Relaxed structures from a DFT study of Zn on Ga's site at the Ga core of the 90° Shockley partial in GaP (F-43m)

They can include metastable forms and reference structures, such as a clean host or a free molecule. Learned potentials proposed many of the starting structures, and made any amorphous part.

The defect in the dipole's cell (Ga287P288Zn, charge +2, net moment 1 μB), relaxed in r2SCAN:
576
Lattice="18.8726 -18.9398 0.0166 21.1277 18.9398 -0.0294 0 0 15.4207" pbc="T T T"
P 10.559 -9.869 0.015
P 17.276 -9.856 0.007
P 23.923 -9.838 0.003
Ga 19.506 -9.071 0.006
P 19.542 -6.707 0.011
P 26.158 -6.714 0.007
Ga 28.374 -5.958 0.026
Ga 8.266 -5.91 0.009
Ga 15.095 -5.904 0.005
Ga 21.77 -5.915 0.008
P 28.437 -3.592 0.019
P 15.212 -3.537 0.005
P 21.891 -3.55 0.008
Ga 17.487 -2.756 0.01
Ga 24.122 -2.755 -0.001
P 17.799 -0.404 0.018
Ga 7.592 0.448 0.005
Ga 20.044 0.405 -0.004
P 34.085 2.712 -0.003
P 20.33 2.758 0.005
P 13.831 2.898 0.021
Ga 16.026 3.62 0.018
Ga 22.575 3.559 -0.002
P 22.682 5.919 0.001
P 29.432 5.856 0.03
P 16.081 5.959 0.018
Ga 11.684 6.741 -0.002
Ga 18.289 6.728 0.006
Ga 24.923 6.696 0.002
Ga 31.678 6.677 -0.005
P 11.673 9.07 -0.001
P 18.301 9.079 0.006
P 24.955 9.063 -0.004
Ga 13.884 9.826 0.034
Ga 27.191 9.849 0.005
Ga 20.511 9.869 -0.005
P 20.468 12.229 -0.013
P 27.165 12.221 -0.014
Ga 16.052 12.95 -0.006
Ga 22.683 13.016 -0.02
Ga 29.416 3.468 0.086
P 13.854 12.169 0.073
Ga 30.658 -2.891 0.224
Ga 13.397 0.604 0.267
P 31.263 -0.599 0.746
Ga 11.179 0.629 1.361
P 33.33 -0.599 1.635
P 11.77 -3.44 1.819
P 16.334 -16.17 1.923
Ga 18.551 -15.37 1.923
P 18.433 -13.013 1.928
P 25.047 -12.976 1.915
Ga 13.914 -12.257 1.934
Ga 20.647 -12.223 1.925
P 13.909 -9.869 1.932
P 20.614 -9.864 1.93
P 27.219 -9.844 1.926
Ga 9.44 -9.05 1.947
Ga 16.153 -9.071 1.937
Ga 22.825 -9.066 1.932
Ga 29.441 -9.126 1.938
P 29.431 -6.796 1.942
P 9.451 -6.652 1.932
P 16.191 -6.696 1.944
P 22.854 -6.71 1.934
Ga 18.44 -5.915 1.94
Ga 25.07 -5.935 1.932
Ga 11.708 -5.838 1.887
P 25.162 -3.574 1.927
P 4.824 -3.543 1.932
P 18.562 -3.549 1.947
Ga 33.751 -2.92 1.931
Ga 27.377 -2.822 1.94
Ga 14.121 -2.71 1.922
Ga 20.813 -2.75 1.932
P 27.701 -0.464 1.869
P 21.129 -0.396 1.915
Ga 4.429 0.411 1.933
Ga 23.399 0.404 1.862
Ga 37.769 0.412 1.872
P 4.084 2.765 1.907
P 17.044 2.763 1.946
P 23.694 2.755 1.915
P 10.574 2.864 1.852
Ga 32.841 3.429 1.926
Ga 25.977 3.517 1.92
Ga 6.244 3.622 1.877
Ga 19.263 3.559 1.939
Ga 12.739 3.706 1.917
P 32.795 5.832 1.914
P 19.363 5.918 1.934
P 26.054 5.89 1.924
P 12.774 6.022 1.939
Ga 14.994 6.734 1.945
Ga 21.584 6.714 1.929
Ga 8.366 6.765 1.89
P 21.614 9.077 1.925
P 28.334 9.054 1.933
Ga 17.196 9.852 1.935
Ga 23.841 9.865 1.922
P 17.153 12.204 1.931
P 23.811 12.232 1.912
Ga 19.351 13.004 1.916
Ga 26.039 13.027 1.914
P 19.24 15.364 1.899
Ga 21.433 16.168 1.89
P 21.133 18.532 1.869
Ga 31.628 -6.049 2.043
Ga 7.056 -2.725 1.954
P 6.73 -0.356 2.017
P 14.603 -0.386 2.017
Ga 16.816 0.403 1.979
Ga 28.31 6.662 1.962
P 14.991 9.072 1.957
P 30.492 2.65 2.064
P 31.586 -3.712 2.174
Ga 29.856 0.363 2.375
P 11.234 -0.351 3.567
P 36.604 -0.414 3.739
Ga 26.593 0.381 3.749
Ga 34.305 0.386 3.704
P 12.813 -6.642 3.842
Ga 3.636 -2.777 3.847
Ga 10.712 -2.676 3.786
P 3.309 -0.414 3.821
P 24.382 -0.41 3.827
Ga 1.074 0.405 3.816
P 34.057 2.735 3.831
P 13.743 2.779 3.832
P 7.317 2.906 3.83
Ga 22.591 3.555 3.848
Ga 36.306 3.552 3.815
Ga 9.507 3.695 3.779
P 9.473 6.02 3.809
Ga 24.937 6.705 3.849
P 24.975 9.08 3.845
P 20.458 12.215 3.844
P 27.214 12.273 3.838
Ga 22.671 13.005 3.837
P 22.555 15.366 3.821
Ga 18.126 16.17 3.817
P 19.657 -16.175 3.851
Ga 21.855 -15.37 3.851
P 15.071 -13.024 3.857
P 21.747 -13.017 3.854
Ga 17.304 -12.229 3.855
Ga 23.945 -12.22 3.853
P 10.56 -9.88 3.868
P 17.277 -9.863 3.86
P 23.908 -9.871 3.858
Ga 19.507 -9.076 3.859
Ga 26.112 -9.1 3.856
Ga 12.793 -9.039 3.855
P 26.115 -6.764 3.861
P 19.543 -6.712 3.863
Ga 28.335 -6.084 3.868
Ga 15.08 -5.881 3.873
Ga 21.769 -5.916 3.86
Ga 8.331 -5.814 3.861
P 28.327 -3.765 3.854
P 21.885 -3.555 3.859
P 34.842 -3.618 3.873
P 15.174 -3.507 3.889
P 8.344 -3.395 3.853
Ga 24.112 -2.768 3.852
Ga 17.469 -2.743 3.876
P 17.813 -0.394 3.932
Ga 13.498 0.413 3.925
Ga 20.076 0.403 3.876
P 27.072 2.71 3.872
P 20.348 2.759 3.86
Ga 15.963 3.555 3.866
P 29.427 5.85 3.915
P 16.048 5.913 3.87
P 22.695 5.92 3.851
Ga 18.264 6.698 3.861
Ga 31.68 6.664 3.851
Ga 11.681 6.766 3.863
P 11.668 9.094 3.865
P 18.287 9.055 3.859
Ga 13.891 9.814 3.891
Ga 20.498 9.854 3.852
Ga 27.215 9.882 3.853
P 13.87 12.147 3.929
Ga 16.051 12.965 3.865
Ga 7.637 0.603 3.977
Ga 29.401 3.462 3.983
Ga 30.443 -2.919 4.104
P 29.874 -0.613 4.647
Ga 10.073 0.624 5.319
P 27.798 -0.606 5.515
P 33.426 -0.465 5.682
Ga 37.724 0.401 5.681
P 10.528 2.879 5.709
Ga 8.37 6.756 5.749
P 19.232 15.368 5.749
Ga 21.426 16.17 5.745
P 21.111 18.534 5.699
P 16.308 -16.177 5.775
Ga 18.532 -15.378 5.778
P 18.422 -13.018 5.785
P 25.046 -12.975 5.788
Ga 13.949 -12.218 5.787
Ga 20.639 -12.229 5.785
P 20.606 -9.869 5.789
P 13.925 -9.842 5.781
P 27.221 -9.847 5.783
Ga 9.439 -9.054 5.794
Ga 16.167 -9.062 5.788
Ga 22.818 -9.075 5.785
Ga 29.436 -9.106 5.81
P 29.43 -6.773 5.816
P 9.448 -6.657 5.788
P 16.203 -6.695 5.789
P 22.843 -6.721 5.789
Ga 25.059 -5.96 5.791
Ga 18.448 -5.916 5.792
Ga 11.7 -5.835 5.784
P 4.803 -3.565 5.769
P 18.571 -3.553 5.794
P 25.129 -3.608 5.788
P 11.748 -3.434 5.784
Ga 27.339 -2.913 5.765
Ga 20.82 -2.754 5.79
Ga 33.734 -2.829 5.786
Ga 7.028 -2.744 5.758
Ga 14.073 -2.686 5.833
P 6.545 -0.401 5.772
P 21.135 -0.401 5.801
Ga 4.319 0.413 5.754
Ga 16.671 0.408 5.849
Ga 23.373 0.414 5.775
P 4.077 2.771 5.761
P 17.023 2.758 5.796
P 23.677 2.764 5.784
Ga 19.255 3.548 5.784
Ga 25.944 3.544 5.775
Ga 32.925 3.537 5.799
Ga 6.247 3.623 5.787
Ga 12.755 3.605 5.771
P 19.358 5.911 5.786
P 26.043 5.909 5.784
P 32.846 5.904 5.776
P 12.757 5.95 5.778
Ga 14.973 6.707 5.799
Ga 21.582 6.704 5.778
Ga 28.296 6.686 5.817
P 14.981 9.051 5.815
P 21.612 9.067 5.777
P 28.328 9.068 5.788
Ga 17.19 9.833 5.786
Ga 23.838 9.853 5.773
P 17.155 12.183 5.781
P 23.803 12.219 5.763
Ga 19.347 13.004 5.768
Ga 26.03 13.009 5.76
Ga 31.637 -6.038 5.868
P 31.605 -3.699 5.95
P 30.689 2.7 5.923
P 14.361 -0.328 5.964
Ga 31.287 0.406 6.226
P 9.753 -0.393 7.429
Ga 10.4 -2.702 7.627
P 24.537 -0.409 7.638
P 36.748 -0.422 7.647
Ga 26.845 0.386 7.585
Ga 34.54 0.371 7.565
Ga 9.478 3.672 7.645
P 19.652 -16.177 7.704
Ga 21.855 -15.376 7.712
P 15.075 -13.015 7.717
P 21.753 -13.016 7.71
Ga 17.307 -12.222 7.717
Ga 23.945 -12.186 7.708
P 10.559 -9.869 7.726
P 17.276 -9.856 7.719
P 23.923 -9.839 7.712
Ga 12.798 -9.053 7.713
Ga 19.506 -9.071 7.718
Ga 26.137 -9.068 7.713
P 12.832 -6.668 7.698
P 19.542 -6.707 7.722
P 26.158 -6.716 7.72
Ga 28.374 -5.958 7.737
Ga 8.262 -5.912 7.713
Ga 15.094 -5.903 7.719
Ga 21.77 -5.915 7.719
P 28.438 -3.592 7.73
P 34.835 -3.644 7.7
P 8.176 -3.548 7.7
P 15.209 -3.537 7.723
P 21.891 -3.55 7.719
Ga 3.648 -2.776 7.703
Ga 17.484 -2.757 7.725
Ga 24.122 -2.755 7.71
P 3.293 -0.416 7.691
P 17.795 -0.404 7.74
Ga 1.044 0.399 7.677
Ga 7.557 0.418 7.702
Ga 20.041 0.403 7.712
P 27.11 2.73 7.677
P 34.085 2.712 7.708
P 7.336 2.788 7.689
P 20.329 2.756 7.717
P 13.819 2.886 7.722
Ga 16.015 3.613 7.723
Ga 22.574 3.558 7.71
Ga 36.311 3.562 7.691
P 22.681 5.917 7.711
P 29.432 5.856 7.741
P 9.463 5.998 7.672
P 16.075 5.953 7.726
Ga 11.678 6.733 7.7
Ga 18.284 6.723 7.715
Ga 24.922 6.694 7.712
Ga 31.679 6.677 7.706
P 11.671 9.064 7.707
P 18.296 9.074 7.716
P 24.954 9.06 7.706
Ga 13.882 9.823 7.743
Ga 27.19 9.846 7.714
Ga 20.506 9.864 7.705
P 20.462 12.224 7.697
P 27.161 12.217 7.695
Ga 16.051 12.948 7.704
Ga 22.676 13.009 7.69
P 22.562 15.372 7.674
Ga 18.126 16.15 7.682
Ga 29.417 3.468 7.797
P 13.853 12.166 7.782
Ga 30.659 -2.892 7.935
Ga 13.384 0.591 7.966
P 31.264 -0.599 8.457
Ga 11.139 0.648 8.993
P 33.332 -0.6 9.346
P 11.746 -3.413 9.531
P 10.574 2.874 9.532
P 16.333 -16.172 9.635
Ga 18.55 -15.372 9.638
P 18.433 -13.014 9.64
P 25.043 -12.975 9.622
Ga 13.914 -12.257 9.646
Ga 20.649 -12.225 9.64
P 13.909 -9.868 9.643
P 20.614 -9.865 9.642
P 27.221 -9.857 9.638
Ga 16.154 -9.071 9.649
Ga 22.825 -9.068 9.642
Ga 29.44 -9.13 9.647
P 9.447 -6.65 9.64
P 22.855 -6.711 9.644
Ga 25.071 -5.935 9.643
Ga 11.697 -5.819 9.597
P 4.8 -3.569 9.64
P 25.163 -3.575 9.638
Ga 33.752 -2.921 9.641
Ga 20.813 -2.751 9.643
Ga 7.023 -2.747 9.643
Ga 14.103 -2.71 9.635
P 27.702 -0.464 9.579
P 6.633 -0.414 9.634
P 21.13 -0.397 9.628
Ga 4.384 0.387 9.61
Ga 23.399 0.404 9.574
Ga 37.768 0.41 9.589
P 4.087 2.754 9.615
P 23.694 2.755 9.626
Ga 32.841 3.429 9.637
Ga 25.976 3.517 9.63
Ga 6.251 3.624 9.603
Ga 19.256 3.555 9.648
Ga 12.737 3.708 9.615
P 32.795 5.832 9.625
P 19.357 5.914 9.644
P 26.053 5.889 9.634
P 12.773 6.023 9.645
Ga 8.368 6.748 9.604
Ga 21.579 6.709 9.639
P 21.608 9.071 9.635
P 28.333 9.053 9.643
Ga 17.194 9.851 9.645
Ga 23.834 9.856 9.632
P 17.152 12.203 9.642
P 23.8 12.22 9.622
Ga 19.349 13.003 9.627
Ga 26.025 13.01 9.624
P 19.238 15.362 9.61
Ga 21.43 16.166 9.602
P 21.131 18.53 9.59
Ga 9.439 -9.048 9.656
P 29.431 -6.799 9.651
P 16.191 -6.696 9.657
Ga 18.44 -5.916 9.652
P 18.562 -3.55 9.659
Ga 27.377 -2.823 9.65
P 14.57 -0.385 9.735
Ga 16.793 0.402 9.696
P 17.034 2.76 9.654
Ga 14.992 6.733 9.653
Ga 28.31 6.662 9.672
P 14.99 9.07 9.666
Ga 31.628 -6.051 9.753
P 30.492 2.651 9.775
P 31.587 -3.714 9.884
Ga 29.857 0.363 10.085
P 11.104 -0.316 11.288
Ga 34.305 0.386 11.417
P 12.809 -6.637 11.548
Ga 10.672 -2.666 11.503
P 3.321 -0.415 11.545
P 24.384 -0.411 11.536
P 36.606 -0.414 11.456
Ga 1.087 0.401 11.537
Ga 26.594 0.381 11.458
P 34.057 2.735 11.542
P 13.729 2.785 11.541
P 7.332 2.895 11.535
Ga 36.306 3.551 11.527
Ga 9.51 3.652 11.469
P 9.48 5.989 11.524
P 27.208 12.266 11.547
Ga 22.669 13.002 11.548
P 22.554 15.364 11.533
Ga 18.127 16.17 11.529
P 19.661 -16.179 11.563
Ga 21.864 -15.382 11.562
P 15.072 -13.025 11.567
P 21.751 -13.026 11.566
Ga 17.305 -12.23 11.566
Ga 23.947 -12.219 11.562
P 10.559 -9.877 11.578
P 17.278 -9.865 11.57
P 23.909 -9.872 11.568
Ga 19.508 -9.077 11.57
Ga 26.115 -9.104 11.565
Ga 12.79 -9.035 11.563
P 26.116 -6.768 11.571
P 19.544 -6.714 11.573
Ga 28.335 -6.085 11.578
Ga 15.077 -5.88 11.583
Ga 21.769 -5.918 11.571
Ga 8.322 -5.815 11.568
P 28.327 -3.767 11.564
P 21.887 -3.557 11.569
P 34.843 -3.618 11.585
P 15.169 -3.506 11.598
P 8.319 -3.404 11.555
Ga 3.634 -2.779 11.56
Ga 24.113 -2.768 11.562
Ga 17.465 -2.744 11.586
P 17.805 -0.393 11.641
Ga 13.444 0.421 11.623
Ga 20.07 0.403 11.586
Zn 7.269 0.622 11.556
P 27.073 2.71 11.582
P 20.344 2.758 11.57
Ga 15.957 3.553 11.575
Ga 22.589 3.554 11.558
P 16.045 5.912 11.58
P 22.693 5.918 11.561
P 29.426 5.851 11.626
Ga 18.262 6.697 11.571
Ga 24.935 6.703 11.56
Ga 31.679 6.666 11.561
Ga 11.678 6.763 11.569
P 11.667 9.092 11.574
P 18.286 9.054 11.569
P 24.972 9.076 11.556
Ga 13.89 9.813 11.601
Ga 20.497 9.852 11.563
Ga 27.212 9.878 11.563
P 13.87 12.146 11.639
P 20.457 12.214 11.555
Ga 16.052 12.965 11.575
Ga 29.401 3.462 11.693
Ga 30.443 -2.92 11.814
P 29.873 -0.614 12.356
P 27.798 -0.607 13.224
Ga 10.44 0.642 13.27
P 33.424 -0.466 13.393
Ga 37.733 0.402 13.397
P 10.555 2.925 13.446
P 21.125 18.536 13.422
P 16.311 -16.177 13.486
Ga 18.537 -15.38 13.488
P 18.424 -13.02 13.496
P 25.047 -12.969 13.501
Ga 13.948 -12.218 13.496
Ga 20.642 -12.232 13.493
P 20.607 -9.871 13.499
P 27.225 -9.852 13.492
P 13.925 -9.843 13.488
Ga 9.438 -9.052 13.505
Ga 16.167 -9.063 13.496
Ga 22.818 -9.077 13.495
Ga 29.438 -9.107 13.52
P 29.431 -6.774 13.526
P 9.443 -6.654 13.498
P 16.203 -6.696 13.497
P 22.843 -6.722 13.5
Ga 25.059 -5.96 13.499
Ga 18.449 -5.916 13.5
Ga 11.697 -5.838 13.491
P 4.809 -3.567 13.48
P 18.572 -3.554 13.501
P 25.129 -3.608 13.498
P 11.743 -3.436 13.486
Ga 27.339 -2.914 13.475
Ga 20.821 -2.755 13.498
Ga 33.733 -2.83 13.497
Ga 7.032 -2.74 13.476
Ga 14.067 -2.683 13.541
P 6.637 -0.403 13.5
P 21.137 -0.402 13.508
Ga 4.39 0.392 13.472
Ga 23.374 0.414 13.483
P 4.099 2.759 13.469
P 17.019 2.76 13.506
P 23.677 2.764 13.494
Ga 19.253 3.548 13.494
Ga 25.944 3.544 13.485
Ga 32.924 3.538 13.509
Ga 6.262 3.632 13.47
Ga 12.79 3.641 13.491
P 19.357 5.911 13.497
P 26.042 5.909 13.495
P 32.845 5.904 13.486
P 12.766 5.975 13.491
Ga 8.374 6.748 13.456
Ga 14.984 6.718 13.511
Ga 21.582 6.704 13.489
Ga 28.296 6.686 13.528
P 14.986 9.059 13.526
P 21.612 9.068 13.488
P 28.327 9.068 13.499
Ga 17.194 9.837 13.497
Ga 23.838 9.853 13.483
P 17.158 12.187 13.493
P 23.804 12.219 13.473
Ga 19.349 13.008 13.48
Ga 26.031 13.01 13.469
P 19.236 15.37 13.462
Ga 21.431 16.172 13.458
Ga 31.638 -6.039 13.578
Ga 16.659 0.411 13.555
P 30.688 2.7 13.634
P 31.605 -3.699 13.66
P 14.336 -0.32 13.663
Ga 31.285 0.406 13.937
P 9.793 -0.415 15.225
P 24.537 -0.409 15.348
Ga 26.846 0.385 15.295
Ga 34.538 0.372 15.274
P 19.66 -16.177 15.413
Ga 21.864 -15.378 15.408
P 15.075 -13.014 15.426
P 21.757 -13.018 15.419
Ga 17.307 -12.222 15.425
Ga 23.947 -12.186 15.418
Ga 12.799 -9.058 15.42
Ga 26.137 -9.066 15.418
P 12.835 -6.674 15.402
P 34.835 -3.643 15.411
P 8.185 -3.543 15.42
Ga 3.664 -2.766 15.413
Ga 10.422 -2.738 15.351
P 3.348 -0.403 15.417
P 36.746 -0.422 15.356
Ga 1.079 0.401 15.394
P 27.11 2.73 15.387
P 7.347 2.806 15.391
Ga 36.312 3.563 15.4
Ga 9.491 3.683 15.396
P 9.468 6.006 15.388
P 22.574 15.379 15.386
Ga 18.127 16.15 15.393
